Relaxed structures from a DFT study of the aqueous equilibrium [Cu(H2O)6]²⁺ + CH3S⁻ ⇌ [Cu(CH3S)(H2O)4]⁺ + 2 H2O; ligand, in any protonation state: methanethiolate

They can include metastable forms and fragments. Learned potentials proposed many of the starting structures.

A dissolved species (1 C, 1 Cu, 11 H, 4 O and 1 S atoms, charge +1, doublet), relaxed in B3LYP-D4 in a continuum of water:
18
pbc="F F F"
Cu 0.747 -0.315 -0.033
C -0.828 2.312 -0.942
S 0.707 1.465 -1.459
H -0.82 2.53 0.136
H -0.885 3.266 -1.488
H -1.717 1.715 -1.187
O 1.108 0.867 1.631
O -1.426 -0.693 0.545
O 0.897 -1.639 -1.616
O 1.33 -1.924 1.17
H 0.961 -2.785 0.915
H -1.626 -1.642 0.586
H 0.528 -1.22 -2.412
H 1.237 1.793 1.365
H 1.113 -1.818 2.111
H -2.072 -0.333 -0.083
H 0.387 -2.457 -1.489
H 0.359 0.879 2.251

A dissolved species (1 C, 1 Cu, 13 H, 5 O and 1 S atoms, charge +1, doublet), relaxed in B3LYP-D4 in a continuum of water:
21
pbc="F F F"
Cu 0.107 -0.374 0.117
C -0.904 2.678 -0.36
S -1.341 1.287 0.74
H 0.142 2.984 -0.221
H -1.554 3.528 -0.102
H -1.068 2.422 -1.417
O -0.719 -1.915 1.752
O 1.255 0.609 -1.663
O 1.382 -1.993 -0.283
O -1.292 -1.156 -1.29
O 1.616 0.336 1.436
H 1.181 0.909 2.091
H 1.731 1.393 -1.346
H 0.979 -2.837 -0.022
H -0.479 -1.626 2.647
H -1.464 -2.104 -1.164
H 2.033 -0.375 1.949
H 0.624 0.959 -2.31
H 1.593 -2.086 -1.226
H -1.689 -1.928 1.756
H -2.133 -0.712 -1.083

A dissolved species (1 C, 1 Cu, 9 H, 3 O and 1 S atoms, charge +1, doublet), relaxed in B3LYP-D4 in a continuum of water:
15
pbc="F F F"
Cu -0.275 0.642 -0.056
C 2.752 -0.163 0.299
S 1.762 1.346 0.069
H 2.397 -0.708 1.186
H 2.639 -0.813 -0.581
H 3.807 0.112 0.426
O -1.527 0.533 -1.704
O -1.798 0.899 1.321
O -0.348 -1.591 0.182
H 0.363 -2.052 -0.29
H -1.7 1.679 1.891
H -2.144 -0.217 -1.657
H -2.672 0.993 0.906
H -2.088 1.317 -1.827
H -1.168 -1.979 -0.165

A dissolved species (1 C, 1 Cu, 11 H, 4 O and 1 S atoms, charge +1, doublet), relaxed in B3LYP-D4 in a continuum of water:
18
pbc="F F F"
Cu 0.26 -0.061 0.798
C -2.044 1.236 -1.01
S -1.774 0.976 0.779
H -1.204 1.777 -1.466
H -2.954 1.844 -1.126
H -2.192 0.282 -1.535
O -0.542 -1.707 1.755
O 2.128 -0.792 1.401
O 0.51 -1.078 -1.227
O 1.268 1.673 0.281
H -0.316 -1.123 -1.734
H -1.501 -1.716 1.593
H 1.702 1.621 -0.588
H 2.88 -0.426 0.907
H 0.632 2.405 0.211
H -0.21 -2.558 1.418
H 2.23 -1.756 1.347
H 1.125 -0.599 -1.806

A dissolved species with 12 outer waters (1 C, 1 Cu, 37 H, 17 O and 1 S atoms, charge +1, doublet), relaxed in B3LYP-D4 in a continuum of water:
57
pbc="F F F"
Cu 0.6 0.089 -0.618
C -0.143 3.369 -0.891
S -0.819 1.867 -0.104
H 0.899 3.524 -0.584
H -0.746 4.226 -0.557
H -0.193 3.301 -1.984
O -0.203 -1.001 0.91
O 1.466 0.931 -2.229
O 2.045 -1.404 -0.924
O -0.871 -1.196 -2.168
O 2.473 0.938 1.011
H 1.995 1.508 1.648
H 2.172 1.57 -1.954
H 1.947 -2.163 -0.308
H 0.028 -0.666 1.818
H -1.413 -1.881 -1.705
H 2.749 0.153 1.532
H 0.883 1.366 -2.906
H 1.911 -1.771 -1.832
H -1.196 -1.081 0.919
H -1.511 -0.538 -2.51
O 0.436 -0.28 3.444
H 1.35 -0.634 3.372
H 0.518 0.695 3.349
O -2.033 -1.503 3.861
H -1.155 -1.061 3.807
H -2.512 -1.035 4.561
O 2.881 -1.314 2.63
H 2.529 -2.11 2.171
H 3.678 -1.601 3.102
O -2.423 -3.041 -0.841
H -1.917 -3.806 -0.526
H -2.633 -2.521 -0.031
O -2.848 -1.31 1.249
H -2.706 -1.368 2.225
H -3.31 -0.456 1.074
O 3.428 2.379 -1.075
H 3.245 1.855 -0.257
H 4.319 2.121 -1.354
O -2.388 1.06 -2.786
H -2.15 1.393 -1.89
H -3.335 1.235 -2.898
O -0.159 1.907 -4.157
H -0.03 1.367 -4.952
H -1.039 1.64 -3.805
O 1.476 -3.148 1.13
H 0.648 -2.617 1.126
H 1.219 -4.08 1.179
O 1.297 -2.17 -3.444
H 1.198 -3.118 -3.615
H 0.41 -1.866 -3.126
O 0.66 2.334 2.658
H 0.034 2.332 1.893
H 0.606 3.215 3.058
O -3.951 1.137 0.595
H -3.114 1.588 0.36
H -4.3 1.638 1.348

A dissolved species with 12 outer waters (1 C, 1 Cu, 35 H, 16 O and 1 S atoms, charge +1, doublet), relaxed in B3LYP-D4 in a continuum of water:
54
pbc="F F F"
Cu 1.43 0.412 -0.071
C -0.476 3.033 -0.262
S 0.997 2.42 -1.152
H -0.243 3.244 0.789
H -0.809 3.962 -0.748
H -1.288 2.298 -0.309
O 1.563 1.263 1.784
O -0.642 -0.52 0.392
O 1.6 -0.57 -1.864
O 2.481 -1.181 0.752
H 2.36 -1.977 0.185
H -0.591 -1.488 0.57
H 0.874 -0.313 -2.482
H 1.947 2.173 1.736
H 2.122 -1.449 1.634
H -1.313 -0.401 -0.322
H 1.524 -1.546 -1.711
H 0.653 1.347 2.169
O -3.962 1.926 -0.352
H -4.873 1.596 -0.35
H -3.438 1.232 -0.818
O 2.741 3.664 1.228
H 2.368 3.536 0.326
H 2.321 4.473 1.56
O 1.347 -2.18 3.033
H 1.902 -2.757 3.578
H 0.835 -1.61 3.668
O 2.751 -5.382 -2.007
H 3.002 -6.034 -1.333
H 2.178 -5.873 -2.616
O -0.166 -0.619 4.638
H 0.351 -0.08 5.256
H -0.531 0.022 3.976
O -0.99 0.966 2.611
H -1.73 1.612 2.496
H -1.018 0.382 1.811
O 1.586 -3.11 -0.982
H 1.972 -3.949 -1.326
H 0.862 -3.341 -0.359
O -0.545 1.002 -6
H 0.333 1.115 -6.398
H -1.026 1.81 -6.243
O -0.258 -3.165 1.058
H 0.276 -2.949 1.863
H -0.98 -3.739 1.352
O -0.436 0.584 -3.288
H -0.46 0.771 -4.258
H -0.066 1.387 -2.85
O -2.448 -0.031 -1.598
H -2.954 -0.795 -1.915
H -1.81 0.192 -2.324
O -3.1 2.655 2.154
H -2.818 3.579 2.073
H -3.405 2.402 1.247
